Relaxed structures from a DFT study of Zn on Ni's site at the 1/2⟨110⟩ edge dislocation in Ni (Fm-3m)

They can include metastable forms and reference structures, such as a clean host or a free molecule. Learned potentials proposed many of the starting structures, and made any amorphous part.

The defect in the dipole's cell (Ni743Zn, net moment 476.8 μB), relaxed in RPBE with the first 504 atoms held:
744
Lattice="39.1815 0 0 0.065 24.6281 2.177 0 0 8.7077" pbc="T T T"
Ni 5.108 1.244 0.644
Ni 7.734 1.296 0.631
Ni 10.379 1.299 0.629
Ni 13.014 1.258 0.639
Ni 28.683 6.847 0.636
Ni 23.668 6.92 0.636
Ni 26.174 6.865 0.636
Ni 31.193 6.863 0.636
Ni 33.701 6.915 0.635
Ni 21.172 7.009 0.636
Ni 36.202 7.001 0.634
Ni 18.698 7.128 0.649
Ni 38.684 7.111 0.64
Ni 31.269 0.728 0.726
Ni 33.866 0.796 0.716
Ni 36.464 0.9 0.699
Ni 18.248 1.038 0.679
Ni 39.068 1.021 0.682
Ni 2.495 1.144 0.663
Ni 15.633 1.165 0.658
Ni 1.95 7.242 0.672
Ni 16.267 7.271 0.694
Ni 4.35 7.377 0.751
Ni 13.881 7.39 0.792
Ni 6.726 7.414 0.866
Ni 9.112 7.386 0.933
Ni 11.504 7.396 0.901
Ni 17.029 3.124 1.344
Ni 3.725 3.226 1.322
Ni 14.4 3.247 1.309
Ni 6.372 3.305 1.284
Ni 9.052 3.316 1.261
Ni 11.738 3.307 1.273
Ni 24.807 2.797 1.403
Ni 27.382 2.752 1.409
Ni 29.956 2.751 1.409
Ni 32.53 2.794 1.404
Ni 22.227 2.881 1.39
Ni 35.106 2.874 1.392
Ni 19.637 2.994 1.37
Ni 37.691 2.981 1.375
Ni 1.107 3.103 1.352
Ni 29.931 8.911 1.356
Ni 32.411 8.943 1.363
Ni 34.887 9.013 1.372
Ni 37.35 9.117 1.386
Ni 0.614 9.246 1.412
Ni 17.6 9.268 1.424
Ni 34.765 15.207 1.408
Ni 3.046 9.382 1.454
Ni 15.171 9.404 1.471
Ni 5.475 9.473 1.51
Ni 12.743 9.474 1.529
Ni 37.196 15.342 1.452
Ni 0.458 15.472 1.48
Ni 2.919 15.581 1.495
Ni 5.393 15.655 1.505
Ni 7.874 15.692 1.512
Ni 10.355 15.694 1.513
Ni 12.835 15.663 1.506
Ni 7.901 9.487 1.557
Ni 10.321 9.48 1.565
Ni 7.706 5.32 1.839
Ni 10.4 5.315 1.826
Ni 4.979 5.29 1.928
Ni 13.115 5.297 1.888
Ni 18.449 5.08 2.047
Ni 2.304 5.186 2.016
Ni 15.824 5.208 1.991
Ni 26.131 4.813 2.101
Ni 28.675 4.793 2.104
Ni 31.219 4.811 2.102
Ni 23.583 4.872 2.093
Ni 33.765 4.868 2.095
Ni 21.026 4.964 2.076
Ni 36.318 4.956 2.081
Ni 38.884 5.065 2.058
Ni 33.618 11.035 2.101
Ni 36.073 11.129 2.122
Ni 38.519 11.255 2.146
Ni 6.521 23.87 2.143
Ni 9.123 23.899 2.14
Ni 11.729 23.88 2.143
Ni 1.777 11.389 2.175
Ni 4.22 11.498 2.208
Ni 13.998 11.509 2.219
Ni 6.668 11.551 2.242
Ni 35.863 17.345 2.189
Ni 38.304 17.478 2.225
Ni 1.602 17.592 2.234
Ni 4.101 17.68 2.233
Ni 6.608 17.737 2.232
Ni 11.627 17.743 2.233
Ni 9.118 17.758 2.233
Ni 32.679 23.351 2.227
Ni 35.293 23.446 2.207
Ni 37.903 23.568 2.189
Ni 1.325 23.69 2.171
Ni 3.924 23.797 2.155
Ni 14.329 23.814 2.152
Ni 9.111 11.559 2.261
Ni 11.552 11.55 2.251
Ni 1.19 1.083 2.85
Ni 16.941 1.103 2.846
Ni 3.801 1.199 2.83
Ni 14.324 1.217 2.825
Ni 6.419 1.277 2.813
Ni 9.055 1.302 2.806
Ni 11.7 1.285 2.81
Ni 29.938 6.85 2.813
Ni 24.92 6.888 2.813
Ni 27.428 6.852 2.813
Ni 32.447 6.885 2.813
Ni 22.418 6.961 2.812
Ni 34.953 6.954 2.812
Ni 19.931 7.065 2.817
Ni 37.446 7.053 2.812
Ni 0.732 7.174 2.829
Ni 17.476 7.196 2.843
Ni 34.812 13.142 2.85
Ni 29.968 0.711 2.905
Ni 32.568 0.757 2.899
Ni 35.164 0.845 2.885
Ni 37.765 0.959 2.868
Ni 3.156 7.313 2.882
Ni 15.07 7.342 2.914
Ni 37.253 13.266 2.881
Ni 0.512 13.399 2.909
Ni 2.961 13.516 2.931
Ni 5.305 19.762 2.947
Ni 7.85 19.805 2.942
Ni 10.393 19.809 2.942
Ni 12.938 19.773 2.947
Ni 5.539 7.412 2.986
Ni 12.693 7.405 3.028
Ni 5.42 13.593 2.951
Ni 7.882 13.627 2.967
Ni 10.342 13.628 2.97
Ni 12.802 13.6 2.956
Ni 36.792 19.465 3.01
Ni 0.195 19.583 2.977
Ni 2.755 19.685 2.958
Ni 7.917 7.398 3.088
Ni 10.31 7.385 3.107
Ni 34.149 19.347 3.078
Ni 7.709 3.316 3.446
Ni 10.396 3.313 3.439
Ni 38.988 3.041 3.541
Ni 18.335 3.058 3.535
Ni 2.413 3.166 3.515
Ni 15.718 3.189 3.505
Ni 5.044 3.275 3.48
Ni 13.074 3.287 3.467
Ni 31.171 8.923 3.536
Ni 33.65 8.973 3.544
Ni 28.669 2.746 3.586
Ni 23.518 2.835 3.574
Ni 26.095 2.769 3.584
Ni 31.243 2.767 3.585
Ni 33.817 2.83 3.576
Ni 20.934 2.935 3.558
Ni 36.397 2.925 3.561
Ni 36.121 9.061 3.555
Ni 38.576 9.179 3.574
Ni 1.832 9.315 3.608
Ni 16.385 9.34 3.623
Ni 35.98 15.273 3.609
Ni 38.416 15.409 3.645
Ni 3.975 21.765 3.647
Ni 6.55 21.832 3.638
Ni 11.697 21.841 3.638
Ni 14.274 21.78 3.647
Ni 9.123 21.859 3.636
Ni 4.26 9.437 3.658
Ni 13.957 9.45 3.677
Ni 6.689 9.487 3.714
Ni 9.111 9.482 3.743
Ni 11.531 9.481 3.729
Ni 1.686 15.53 3.666
Ni 4.155 15.623 3.677
Ni 6.633 15.678 3.686
Ni 9.115 15.697 3.69
Ni 11.595 15.683 3.687
Ni 35.373 21.423 3.711
Ni 37.983 21.548 3.684
Ni 1.394 21.666 3.663
Ni 9.055 5.318 4.001
Ni 11.751 5.312 4.023
Ni 6.346 5.315 4.052
Ni 14.48 5.262 4.12
Ni 19.742 5.019 4.241
Ni 37.598 5.008 4.248
Ni 0.997 5.125 4.218
Ni 17.145 5.144 4.201
Ni 3.63 5.245 4.156
Ni 24.858 4.838 4.275
Ni 27.404 4.798 4.28
Ni 29.947 4.797 4.28
Ni 32.491 4.835 4.277
Ni 22.306 4.915 4.263
Ni 35.04 4.909 4.266
Ni 32.387 11.005 4.269
Ni 34.847 11.077 4.288
Ni 37.297 11.19 4.31
Ni 0.557 11.322 4.337
Ni 34.66 17.274 4.329
Ni 2.625 23.747 4.339
Ni 5.222 23.839 4.325
Ni 15.63 23.765 4.337
Ni 7.821 23.89 4.318
Ni 10.426 23.895 4.318
Ni 13.029 23.852 4.323
Ni 2.998 11.449 4.368
Ni 5.444 11.532 4.402
Ni 12.774 11.536 4.413
Ni 15.22 11.467 4.377
Ni 7.89 11.559 4.431
Ni 10.331 11.557 4.436
Ni 37.078 17.414 4.389
Ni 0.359 17.538 4.409
Ni 2.849 17.64 4.411
Ni 5.354 17.713 4.409
Ni 12.881 17.723 4.41
Ni 7.863 17.752 4.409
Ni 10.373 17.755 4.41
Ni 33.986 23.393 4.394
Ni 36.598 23.506 4.375
Ni 39.206 23.63 4.357
Ni 18.248 1.038 5.032
Ni 39.068 1.021 5.036
Ni 2.495 1.144 5.017
Ni 5.109 1.244 4.998
Ni 15.633 1.165 5.012
Ni 7.734 1.296 4.985
Ni 10.379 1.299 4.983
Ni 13.014 1.258 4.993
Ni 28.683 6.847 4.99
Ni 23.668 6.92 4.989
Ni 26.174 6.865 4.99
Ni 31.193 6.863 4.99
Ni 33.701 6.915 4.989
Ni 21.172 7.009 4.99
Ni 36.202 7.001 4.988
Ni 18.698 7.128 5.003
Ni 38.684 7.111 4.994
Ni 1.95 7.242 5.026
Ni 16.267 7.271 5.048
Ni 33.589 13.097 5.01
Ni 36.033 13.2 5.043
Ni 31.269 0.728 5.08
Ni 33.866 0.796 5.069
Ni 36.464 0.9 5.053
Ni 4.35 7.376 5.105
Ni 13.881 7.39 5.146
Ni 38.473 13.333 5.073
Ni 1.735 13.461 5.097
Ni 4.189 13.56 5.118
Ni 6.651 13.615 5.137
Ni 9.112 13.63 5.148
Ni 11.572 13.618 5.142
Ni 14.032 13.571 5.123
Ni 1.477 19.636 5.143
Ni 4.031 19.727 5.128
Ni 6.578 19.788 5.12
Ni 9.122 19.812 5.119
Ni 11.665 19.796 5.121
Ni 6.726 7.414 5.22
Ni 35.48 19.403 5.214
Ni 38.089 19.525 5.168
Ni 9.112 7.386 5.287
Ni 11.504 7.395 5.255
Ni 6.372 3.305 5.638
Ni 9.051 3.316 5.615
Ni 11.738 3.307 5.626
Ni 22.227 2.881 5.744
Ni 35.106 2.874 5.746
Ni 19.637 2.994 5.724
Ni 37.691 2.981 5.728
Ni 1.107 3.103 5.706
Ni 17.029 3.124 5.698
Ni 3.725 3.226 5.675
Ni 14.4 3.247 5.663
Ni 29.931 8.911 5.71
Ni 32.411 8.943 5.716
Ni 34.887 9.013 5.726
Ni 37.35 9.117 5.739
Ni 24.807 2.797 5.757
Ni 27.382 2.752 5.762
Ni 29.956 2.751 5.763
Ni 32.53 2.794 5.758
Ni 0.614 9.246 5.765
Ni 17.6 9.268 5.778
Ni 3.046 9.382 5.808
Ni 15.171 9.404 5.825
Ni 34.765 15.207 5.761
Ni 37.196 15.342 5.806
Ni 0.458 15.472 5.834
Ni 2.919 15.581 5.849
Ni 0.1 21.609 5.85
Ni 2.686 21.719 5.832
Ni 5.263 21.803 5.819
Ni 12.985 21.815 5.818
Ni 7.837 21.851 5.813
Ni 10.41 21.855 5.814
Ni 5.475 9.473 5.864
Ni 7.901 9.487 5.911
Ni 10.321 9.48 5.919
Ni 12.743 9.474 5.883
Ni 5.393 15.655 5.858
Ni 7.874 15.692 5.866
Ni 10.355 15.694 5.867
Ni 12.835 15.663 5.86
Ni 34.06 21.365 5.905
Ni 36.681 21.485 5.874
Ni 7.706 5.32 6.193
Ni 10.4 5.315 6.18
Ni 13.115 5.297 6.241
Ni 15.824 5.208 6.345
Ni 4.98 5.29 6.282
Ni 23.583 4.872 6.447
Ni 33.765 4.868 6.449
Ni 21.026 4.964 6.43
Ni 36.318 4.956 6.435
Ni 18.449 5.08 6.401
Ni 38.884 5.065 6.412
Ni 2.304 5.186 6.37
Ni 26.131 4.813 6.455
Ni 28.675 4.793 6.458
Ni 31.219 4.811 6.456
Ni 33.618 11.035 6.455
Ni 36.073 11.129 6.476
Ni 38.519 11.255 6.5
Ni 1.777 11.389 6.529
Ni 35.863 17.345 6.543
Ni 37.903 23.568 6.542
Ni 1.325 23.69 6.525
Ni 3.924 23.797 6.508
Ni 14.329 23.814 6.506
Ni 6.521 23.87 6.497
Ni 9.123 23.899 6.494
Ni 11.729 23.88 6.496
Ni 4.22 11.498 6.562
Ni 13.998 11.509 6.572
Ni 6.668 11.551 6.596
Ni 9.111 11.559 6.614
Ni 11.552 11.55 6.605
Ni 38.304 17.478 6.579
Ni 1.602 17.592 6.588
Ni 4.101 17.68 6.587
Ni 6.608 17.737 6.586
Ni 11.627 17.743 6.587
Ni 9.118 17.758 6.587
Ni 32.679 23.351 6.581
Ni 35.293 23.446 6.561
Ni 35.164 0.845 7.239
Ni 37.765 0.959 7.222
Ni 1.19 1.083 7.204
Ni 16.941 1.103 7.2
Ni 3.801 1.199 7.184
Ni 14.324 1.217 7.179
Ni 6.419 1.277 7.167
Ni 9.056 1.302 7.16
Ni 11.699 1.285 7.164
Ni 29.938 6.85 7.167
Ni 24.92 6.888 7.167
Ni 27.428 6.852 7.167
Ni 32.447 6.885 7.167
Ni 22.418 6.961 7.166
Ni 34.953 6.954 7.166
Ni 19.931 7.065 7.171
Ni 37.446 7.053 7.167
Ni 0.732 7.174 7.183
Ni 17.476 7.196 7.197
Ni 3.156 7.313 7.236
Ni 34.812 13.142 7.204
Ni 37.253 13.266 7.235
Ni 29.968 0.711 7.259
Ni 32.568 0.757 7.253
Ni 15.07 7.342 7.268
Ni 5.539 7.412 7.34
Ni 0.512 13.399 7.263
Ni 2.961 13.516 7.285
Ni 5.42 13.593 7.305
Ni 7.882 13.627 7.321
Ni 10.342 13.628 7.324
Ni 12.802 13.6 7.31
Ni 0.195 19.583 7.331
Ni 2.755 19.685 7.312
Ni 5.305 19.762 7.3
Ni 7.85 19.805 7.296
Ni 10.393 19.809 7.296
Ni 12.938 19.773 7.301
Ni 7.917 7.398 7.442
Ni 12.694 7.405 7.382
Ni 34.149 19.347 7.432
Ni 36.792 19.465 7.364
Ni 10.31 7.385 7.461
Ni 5.044 3.275 7.834
Ni 7.709 3.316 7.8
Ni 10.396 3.314 7.793
Ni 13.074 3.287 7.821
Ni 28.669 2.746 7.94
Ni 23.518 2.835 7.928
Ni 26.095 2.769 7.938
Ni 31.243 2.767 7.939
Ni 33.817 2.83 7.93
Ni 20.934 2.935 7.912
Ni 36.397 2.925 7.915
Ni 38.988 3.041 7.895
Ni 18.335 3.058 7.889
Ni 2.413 3.167 7.869
Ni 15.718 3.19 7.859
Ni 31.171 8.923 7.89
Ni 33.65 8.973 7.898
Ni 36.121 9.061 7.909
Ni 38.576 9.179 7.928
Ni 1.832 9.315 7.962
Ni 16.385 9.34 7.977
Ni 4.26 9.437 8.012
Ni 13.957 9.45 8.031
Ni 35.98 15.273 7.963
Ni 38.416 15.409 7.999
Ni 1.686 15.53 8.02
Ni 4.155 15.623 8.031
Ni 6.633 15.678 8.04
Ni 9.115 15.697 8.045
Ni 11.595 15.683 8.042
Ni 37.984 21.548 8.038
Ni 1.394 21.666 8.017
Ni 3.975 21.765 8.001
Ni 6.55 21.832 7.992
Ni 11.697 21.841 7.992
Ni 14.274 21.78 8.001
Ni 9.123 21.859 7.99
Ni 6.689 9.487 8.068
Ni 9.111 9.482 8.098
Ni 11.531 9.481 8.083
Ni 35.373 21.423 8.065
Ni 6.346 5.315 8.406
Ni 9.054 5.318 8.355
Ni 11.751 5.312 8.377
Ni 3.63 5.245 8.51
Ni 14.48 5.262 8.474
Ni 24.858 4.838 8.629
Ni 27.404 4.798 8.634
Ni 29.947 4.797 8.635
Ni 32.491 4.835 8.631
Ni 22.306 4.915 8.617
Ni 35.04 4.909 8.62
Ni 19.742 5.019 8.595
Ni 37.598 5.008 8.602
Ni 0.997 5.125 8.572
Ni 17.145 5.144 8.556
Ni 32.387 11.005 8.623
Ni 34.847 11.077 8.642
Ni 37.297 11.19 8.664
Ni 0.557 11.322 8.691
Ni 2.998 11.449 8.722
Ni 15.22 11.467 8.731
Ni 34.66 17.274 8.683
Ni 37.078 17.414 8.743
Ni 33.986 23.393 8.749
Ni 36.598 23.506 8.729
Ni 39.206 23.63 8.711
Ni 2.625 23.747 8.694
Ni 5.222 23.839 8.679
Ni 15.63 23.765 8.691
Ni 7.821 23.89 8.672
Ni 10.426 23.895 8.672
Ni 13.029 23.852 8.677
Ni 5.444 11.532 8.757
Ni 12.774 11.536 8.767
Ni 7.89 11.559 8.785
Ni 10.331 11.557 8.79
Ni 0.359 17.538 8.763
Ni 2.85 17.64 8.765
Ni 5.354 17.713 8.763
Ni 12.881 17.723 8.764
Ni 7.863 17.752 8.763
Ni 10.373 17.755 8.764
Ni 33.589 13.097 9.364
Ni 36.033 13.2 9.397
Ni 38.473 13.333 9.427
Ni 1.735 13.461 9.452
Ni 4.189 13.56 9.472
Ni 6.651 13.615 9.491
Ni 9.112 13.63 9.502
Ni 11.572 13.618 9.496
Ni 14.032 13.571 9.477
Ni 38.089 19.525 9.522
Ni 1.477 19.636 9.497
Ni 4.031 19.727 9.482
Ni 6.578 19.788 9.475
Ni 9.121 19.812 9.473
Ni 11.665 19.796 9.475
Ni 35.48 19.403 9.569
Ni 36.681 21.485 10.228
Ni 0.1 21.609 10.204
Ni 2.686 21.719 10.186
Ni 5.263 21.803 10.173
Ni 12.985 21.815 10.173
Ni 7.837 21.851 10.168
Ni 10.41 21.855 10.168
Ni 34.06 21.365 10.259
Ni 26.061 0.733 0.725
Ni 28.667 0.708 0.729
Ni 23.459 0.803 0.715
Ni 20.857 0.911 0.698
Ni 25.073 15.121 1.34
Ni 24.97 8.946 1.364
Ni 27.45 8.912 1.356
Ni 22.498 9.019 1.375
Ni 20.039 9.129 1.393
Ni 32.337 15.127 1.351
Ni 22.629 15.188 1.4
Ni 20.206 15.349 1.449
Ni 17.764 15.487 1.478
Ni 15.306 15.595 1.495
Ni 28.711 17.22 1.932
Ni 26.332 17.207 1.973
Ni 31.093 17.194 1.987
Ni 23.775 11.04 2.103
Ni 26.235 10.988 2.084
Ni 28.695 10.974 2.074
Ni 31.156 10.986 2.083
Ni 21.321 11.135 2.127
Ni 33.468 17.216 2.102
Zn 23.929 17.251 2.088
Ni 18.879 11.272 2.152
Ni 16.441 11.409 2.183
Ni 21.517 17.345 2.188
Ni 19.096 17.492 2.224
Ni 16.63 17.608 2.234
Ni 14.133 17.693 2.233
Ni 27.41 23.314 2.24
Ni 30.052 23.308 2.239
Ni 24.773 23.36 2.228
Ni 22.154 23.458 2.208
Ni 19.54 23.581 2.188
Ni 16.931 23.709 2.169
Ni 27.478 13.049 2.787
Ni 29.919 13.046 2.788
Ni 25.033 13.071 2.814
Ni 32.365 13.067 2.815
Ni 27.363 0.714 2.905
Ni 24.76 0.762 2.898
Ni 22.159 0.854 2.884
Ni 19.553 0.974 2.866
Ni 22.587 13.144 2.851
Ni 20.149 13.277 2.882
Ni 17.708 13.416 2.911
Ni 15.26 13.531 2.935
Ni 20.644 19.478 3.021
Ni 18.051 19.6 2.982
Ni 15.488 19.701 2.959
Ni 23.292 19.393 3.115
Ni 26.027 19.299 3.193
Ni 28.725 19.288 3.219
Ni 31.427 19.287 3.181
Ni 26.21 8.925 3.536
Ni 28.69 8.908 3.532
Ni 23.733 8.978 3.546
Ni 26.277 15.127 3.496
Ni 28.7 15.124 3.477
Ni 31.122 15.117 3.501
Ni 21.266 9.07 3.56
Ni 18.817 9.197 3.583
Ni 23.85 15.148 3.565
Ni 33.551 15.156 3.557
Ni 21.426 15.281 3.607
Ni 18.989 15.423 3.643
Ni 16.539 15.546 3.665
Ni 14.072 15.634 3.678
Ni 32.739 21.32 3.747
Ni 22.06 21.443 3.719
Ni 19.451 21.563 3.687
Ni 16.857 21.684 3.664
Ni 24.717 21.335 3.752
Ni 27.388 21.295 3.782
Ni 30.071 21.289 3.779
Ni 27.507 17.218 4.119
Ni 29.902 17.21 4.126
Ni 25.129 17.197 4.228
Ni 32.281 17.189 4.22
Ni 25.005 11.009 4.269
Ni 27.465 10.979 4.253
Ni 29.925 10.977 4.254
Ni 22.547 11.082 4.292
Ni 20.099 11.203 4.315
Ni 17.66 11.342 4.344
Ni 22.73 17.281 4.341
Ni 20.325 17.425 4.388
Ni 17.868 17.554 4.409
Ni 15.382 17.655 4.411
Ni 26.09 23.33 4.412
Ni 28.73 23.304 4.418
Ni 31.368 23.322 4.411
Ni 23.464 23.403 4.396
Ni 20.845 23.519 4.376
Ni 18.234 23.647 4.356
Ni 28.698 13.046 4.961
Ni 23.81 13.097 5.014
Ni 26.256 13.057 4.975
Ni 31.141 13.051 4.976
Ni 21.368 13.209 5.044
Ni 26.061 0.732 5.079
Ni 28.666 0.707 5.082
Ni 23.46 0.803 5.068
Ni 20.857 0.91 5.052
Ni 18.929 13.348 5.074
Ni 16.485 13.478 5.1
Ni 14.212 19.742 5.129
Ni 16.767 19.654 5.146
Ni 21.955 19.416 5.231
Ni 19.341 19.54 5.175
Ni 24.657 19.317 5.322
Ni 32.793 19.306 5.308
Ni 27.382 19.291 5.39
Ni 30.071 19.285 5.388
Ni 24.971 8.947 5.718
Ni 27.449 8.913 5.71
Ni 22.498 9.019 5.729
Ni 20.04 9.13 5.747
Ni 25.068 15.133 5.705
Ni 27.492 15.124 5.658
Ni 29.911 15.119 5.661
Ni 32.336 15.127 5.704
Ni 22.638 15.212 5.762
Ni 20.207 15.352 5.803
Ni 17.766 15.488 5.833
Ni 15.307 15.595 5.849
Ni 15.564 21.736 5.832
Ni 26.045 21.304 5.943
Ni 31.409 21.296 5.943
Ni 23.385 21.372 5.908
Ni 20.755 21.498 5.88
Ni 18.152 21.626 5.852
Ni 28.729 21.29 5.962
Ni 26.319 17.206 6.333
Ni 28.707 17.22 6.286
Ni 31.094 17.194 6.341
Ni 26.235 10.99 6.437
Ni 28.695 10.974 6.428
Ni 31.156 10.986 6.437
Ni 23.934 17.223 6.441
Ni 23.775 11.041 6.457
Ni 21.322 11.139 6.48
Ni 18.878 11.271 6.505
Ni 16.441 11.409 6.537
Ni 33.469 17.216 6.456
Ni 21.534 17.35 6.535
Ni 19.538 23.583 6.543
Ni 16.93 23.709 6.523
Ni 19.102 17.492 6.578
Ni 16.629 17.608 6.587
Ni 14.133 17.693 6.587
Ni 27.407 23.31 6.593
Ni 30.051 23.307 6.593
Ni 24.773 23.357 6.581
Ni 22.154 23.454 6.563
Ni 27.479 13.049 7.14
Ni 29.919 13.046 7.142
Ni 22.159 0.853 7.238
Ni 19.554 0.973 7.219
Ni 22.587 13.148 7.207
Ni 25.034 13.072 7.171
Ni 32.365 13.067 7.169
Ni 20.146 13.276 7.235
Ni 27.363 0.714 7.258
Ni 24.76 0.762 7.252
Ni 17.708 13.416 7.264
Ni 15.259 13.53 7.288
Ni 18.051 19.599 7.336
Ni 15.488 19.701 7.313
Ni 23.306 19.355 7.448
Ni 20.643 19.476 7.376
Ni 26.03 19.301 7.537
Ni 31.427 19.287 7.535
Ni 28.724 19.288 7.575
Ni 28.702 15.124 7.831
Ni 26.21 8.925 7.89
Ni 28.69 8.908 7.886
Ni 23.733 8.978 7.9
Ni 21.266 9.07 7.913
Ni 18.817 9.196 7.937
Ni 26.283 15.124 7.854
Ni 31.123 15.117 7.855
Ni 23.853 15.164 7.909
Ni 33.551 15.156 7.91
Ni 21.421 15.275 7.961
Ni 18.989 15.422 7.997
Ni 16.538 15.545 8.019
Ni 14.071 15.634 8.032
Ni 19.453 21.562 8.042
Ni 16.857 21.683 8.018
Ni 24.712 21.335 8.101
Ni 27.385 21.296 8.135
Ni 30.071 21.289 8.133
Ni 32.739 21.32 8.101
Ni 22.072 21.428 8.07
Ni 25.131 17.209 8.537
Ni 27.51 17.219 8.472
Ni 29.904 17.211 8.477
Ni 25.005 11.007 8.623
Ni 27.465 10.978 8.607
Ni 29.925 10.976 8.607
Ni 22.547 11.08 8.645
Ni 32.281 17.189 8.574
Ni 22.735 17.27 8.649
Ni 20.098 11.2 8.668
Ni 17.659 11.341 8.697
Ni 20.329 17.422 8.739
Ni 23.463 23.402 8.749
Ni 20.847 23.516 8.729
Ni 18.234 23.647 8.71
Ni 17.869 17.553 8.76
Ni 15.383 17.655 8.765
Ni 26.088 23.33 8.766
Ni 28.73 23.304 8.771
Ni 31.368 23.322 8.765
Ni 28.7 13.045 9.314
Ni 26.259 13.05 9.328
Ni 31.142 13.051 9.33
Ni 23.81 13.099 9.363
Ni 21.362 13.197 9.395
Ni 18.927 13.347 9.428
Ni 16.485 13.478 9.454
Ni 19.343 19.538 9.529
Ni 14.212 19.742 9.483
Ni 16.768 19.653 9.5
Ni 21.967 19.405 9.582
Ni 24.692 19.35 9.663
Ni 27.378 19.294 9.744
Ni 30.071 19.286 9.741
Ni 32.793 19.306 9.662
Ni 27.494 15.122 10.013
Ni 29.913 15.118 10.014
Ni 20.761 21.494 10.231
Ni 18.153 21.625 10.205
Ni 15.564 21.736 10.185
Ni 26.054 21.315 10.305
Ni 28.729 21.291 10.316
Ni 31.409 21.296 10.296
Ni 23.386 21.375 10.264
